Relaxed crystal structures

Li2CuBr4 (C2/m), relaxed in r2SCAN:
{"group": "C2/m", "cell": {"a": 7.835, "b": 10.555, "c": 3.927, "beta": 93.82}, "sites": [["Li", "4e", 0.25, 0.25, 0], ["Cu", "2c", 0, 0, 0.5], ["Br", "4h", 0, 0.2349, 0.5], ["Br", "4i", 0.2402, 0, 0.9315]]}

LiCu3O3 (P4/mmm), relaxed in r2SCAN:
{"group": "P4/mmm", "cell": {"a": 3.935, "c": 8.905}, "sites": [["Cu", "2f", 0, 0.5, 0], ["O", "4i", 0, 0.5, 0.2079], ["Cu", "2g", 0, 0, 0.2127], ["Li", "2h", 0.5, 0.5, 0.2529], ["Cu", "2e", 0, 0.5, 0.5], ["O", "1b", 0, 0, 0.5], ["O", "1d", 0.5, 0.5, 0.5]]}

LiMn2CuAs2 (P-4m2), relaxed in r2SCAN:
{"group": "P-4m2", "cell": {"a": 4.167, "c": 5.878}, "sites": [["Mn", "1a", 0, 0, 0], ["Mn", "1b", 0.5, 0.5, 0], ["Li", "1c", 0.5, 0.5, 0.5], ["Cu", "1d", 0, 0, 0.5], ["As", "2g", 0, 0.5, 0.2516]]}

LiMn2CuP2 (P-4m2), relaxed in r2SCAN:
{"group": "P-4m2", "cell": {"a": 4.009, "c": 5.652}, "sites": [["Mn", "1a", 0, 0, 0], ["Mn", "1b", 0.5, 0.5, 0], ["Li", "1c", 0.5, 0.5, 0.5], ["Cu", "1d", 0, 0, 0.5], ["P", "2g", 0, 0.5, 0.2477]]}

LiMn2CuP2 (P-4m2), relaxed in HSE06:
{"group": "P-4m2", "cell": {"a": 4.094, "c": 5.732}, "sites": [["Mn", "1a", 0, 0, 0], ["Mn", "1b", 0.5, 0.5, 0], ["Li", "1c", 0.5, 0.5, 0.5], ["Cu", "1d", 0, 0, 0.5], ["P", "2g", 0, 0.5, 0.2506]]}

Li2Mn3CuP3 (P-4m2), relaxed in r2SCAN:
{"group": "P-4m2", "cell": {"a": 4.03, "c": 17.202}, "sites": [["Li", "1a", 0, 0, 0], ["Li", "1b", 0.5, 0.5, 0], ["Li", "2f", 0.5, 0.5, 0.3361], ["Cu", "2e", 0, 0, 0.3363], ["Mn", "2e", 0, 0, 0.173], ["Mn", "2f", 0.5, 0.5, 0.1716], ["Mn", "1c", 0.5, 0.5, 0.5], ["Mn", "1d", 0, 0, 0.5], ["P", "2g", 0, 0.5, 0.0922], ["P", "2g", 0, 0.5, 0.7465], ["P", "2g", 0, 0.5, 0.4189]]}

LiCuMn2N2 (Pm), relaxed in r2SCAN:
{"group": "Pm", "cell": {"a": 2.902, "b": 3.816, "c": 5.939, "beta": 90.06}, "sites": [["Li", "1a", 0, 0, 0], ["Cu", "1b", 0.4394, 0.5, 0.2154], ["Mn", "1a", 0.9625, 0, 0.4585], ["Mn", "1b", 0.6033, 0.5, 0.6981], ["N", "1a", 0.4815, 0, 0.2545], ["N", "1b", 0.1011, 0.5, 0.8838]]}

Li2Mn3CuP3 (P4/nmm), relaxed in r2SCAN:
{"group": "P4/nmm", "origin": 1, "cell": {"a": 4.034, "c": 17.368}, "sites": [["Cu", "2a", 0, 0, 0], ["Mn", "4f", 0, 0, 0.1589], ["Li", "4f", 0, 0, 0.3292], ["Mn", "2b", 0, 0, 0.5], ["P", "2c", 0, 0.5, 0.0779], ["P", "2c", 0, 0.5, 0.7621], ["P", "2c", 0, 0.5, 0.4205]]}

Li2Mn3CuP3 (Pmmn), relaxed in r2SCAN:
{"group": "Pmmn", "origin": 1, "cell": {"a": 4.031, "b": 12.075, "c": 5.742}, "sites": [["Cu", "2a", 0, 0, 0.4924], ["Li", "4e", 0, 0.3341, 0.5068], ["Mn", "2a", 0, 0, -0.017], ["Mn", "4e", 0, 0.3343, 0.0083], ["P", "2b", 0, 0.5, 0.2578], ["P", "4e", 0, 0.1612, 0.2335]]}

Li2Mn3CuP3 (Imm2), relaxed in r2SCAN:
{"group": "Imm2", "cell": {"a": 4.043, "b": 12.128, "c": 5.72}, "sites": [["Mn", "2a", 0, 0, 0], ["Mn", "4d", 0, 0.3352, 0.0003], ["Cu", "2a", 0, 0, 0.505], ["Li", "4d", 0, 0.3327, 0.5005], ["P", "2b", 0, 0.5, 0.2448], ["P", "4d", 0, 0.1644, 0.2532]]}

Li2Mn3CuP3 (Pmmn), relaxed in r2SCAN:
{"group": "Pmmn", "origin": 1, "cell": {"a": 3.851, "b": 11.531, "c": 6.005}, "sites": [["Cu", "2b", 0, 0.5, 0.6463], ["Li", "4e", 0, 0.1634, 0.6385], ["Mn", "2a", 0, 0, -0.0093], ["Mn", "4e", 0, 0.3359, 0.0042], ["P", "2b", 0, 0.5, 0.2573], ["P", "4e", 0, 0.1646, 0.2318]]}
